Relaxed structures from a DFT study of the reaction CCHCO* → CHC* + CO* on Ir(111) precovered with 4.8 CH3C per nm²

They can include metastable forms and reference structures, such as a clean host or a free molecule. Learned potentials proposed many of the starting structures, and made any amorphous part.

A slab (C10H15Ir96), relaxed in rev-vdW-DF2 with the first 64 atoms held:
121
Lattice="10.9144 0 0 -5.4572 9.4522 0 0 0 27.5" pbc="T T F"
Ir 1.364 0.788 6
Ir 4.093 0.788 6
Ir 6.822 0.788 6
Ir 9.55 0.788 6
Ir 0 3.151 6
Ir 2.729 3.151 6
Ir 5.457 3.151 6
Ir 8.186 3.151 6
Ir -1.364 5.514 6
Ir 1.364 5.514 6
Ir 4.093 5.514 6
Ir 6.822 5.514 6
Ir -2.729 7.877 6
Ir 0 7.877 6
Ir 2.729 7.877 6
Ir 5.457 7.877 6
Ir 0 0 8.228
Ir 2.729 0 8.228
Ir 5.457 0 8.228
Ir 8.186 0 8.228
Ir -1.364 2.363 8.228
Ir 1.364 2.363 8.228
Ir 4.093 2.363 8.228
Ir 6.822 2.363 8.228
Ir -2.729 4.726 8.228
Ir 0 4.726 8.228
Ir 2.729 4.726 8.228
Ir 5.457 4.726 8.228
Ir -4.093 7.089 8.228
Ir -1.364 7.089 8.228
Ir 1.364 7.089 8.228
Ir 4.093 7.089 8.228
Ir 0 1.575 10.456
Ir 2.729 1.575 10.456
Ir 5.457 1.575 10.456
Ir 8.186 1.575 10.456
Ir -1.364 3.938 10.456
Ir 1.364 3.938 10.456
Ir 4.093 3.938 10.456
Ir 6.822 3.938 10.456
Ir -2.729 6.301 10.456
Ir 0 6.301 10.456
Ir 2.729 6.301 10.456
Ir 5.457 6.301 10.456
Ir -4.093 8.665 10.456
Ir -1.364 8.665 10.456
Ir 1.364 8.665 10.456
Ir 4.093 8.665 10.456
Ir 1.364 0.788 12.684
Ir 4.093 0.788 12.684
Ir 6.822 0.788 12.684
Ir 9.55 0.788 12.684
Ir 0 3.151 12.684
Ir 2.729 3.151 12.684
Ir 5.457 3.151 12.684
Ir 8.186 3.151 12.684
Ir -1.364 5.514 12.684
Ir 1.364 5.514 12.684
Ir 4.093 5.514 12.684
Ir 6.822 5.514 12.684
Ir -2.729 7.877 12.684
Ir 0 7.877 12.684
Ir 2.729 7.877 12.684
Ir 5.457 7.877 12.684
Ir 2.743 0.005 14.913
Ir 5.465 0.008 14.895
Ir 10.91 0.003 14.884
Ir -1.359 2.357 14.926
Ir 1.364 2.377 14.877
Ir 4.102 2.36 14.872
Ir 6.821 2.365 14.909
Ir -2.724 4.718 14.9
Ir 0.009 4.727 14.881
Ir 2.729 4.722 14.921
Ir 5.449 4.722 14.904
Ir -4.086 7.088 14.868
Ir -1.36 7.077 14.89
Ir 1.378 7.084 14.901
Ir 4.087 7.087 14.909
Ir 2.726 9.445 14.881
Ir 0.088 1.521 17.069
Ir 5.427 1.556 17.144
Ir -2.771 6.354 17.069
Ir -4.107 8.643 17.075
Ir -1.337 8.606 17.078
Ir 2.703 1.565 17.163
Ir 1.328 3.914 17.151
Ir 4.105 3.937 17.25
Ir 6.9 3.936 17.166
Ir 0.012 6.33 17.161
Ir 2.777 6.272 17.18
Ir 5.497 6.274 17.18
Ir 1.345 8.646 17.157
Ir 4.126 8.684 17.17
Ir 8.189 1.584 17.259
Ir -1.366 3.93 17.271
C 4.085 2.276 18.458
C 8.155 3.172 18.549
C 0.064 4.777 18.459
C 4.138 5.558 18.5
C 2.73 9.372 18.451
C 4.053 2.146 19.942
C 0.179 4.852 19.944
C 2.698 9.258 19.938
C 8.05 3.243 20.031
C 4.21 5.636 19.986
H 4.071 1.081 20.227
H 1.08 5.421 20.222
H 2.627 8.2 20.236
H 7.277 0.332 20.347
H 4.277 6.685 20.314
H 9.068 0.237 20.383
H 3.133 2.598 20.35
H 4.919 2.65 20.402
H 7.141 2.726 20.379
H 0.25 3.841 20.381
H 7.996 4.295 20.359
H 5.106 5.11 20.354
H -0.695 5.366 20.376
H 8.92 2.769 20.515
H 3.324 5.175 20.453
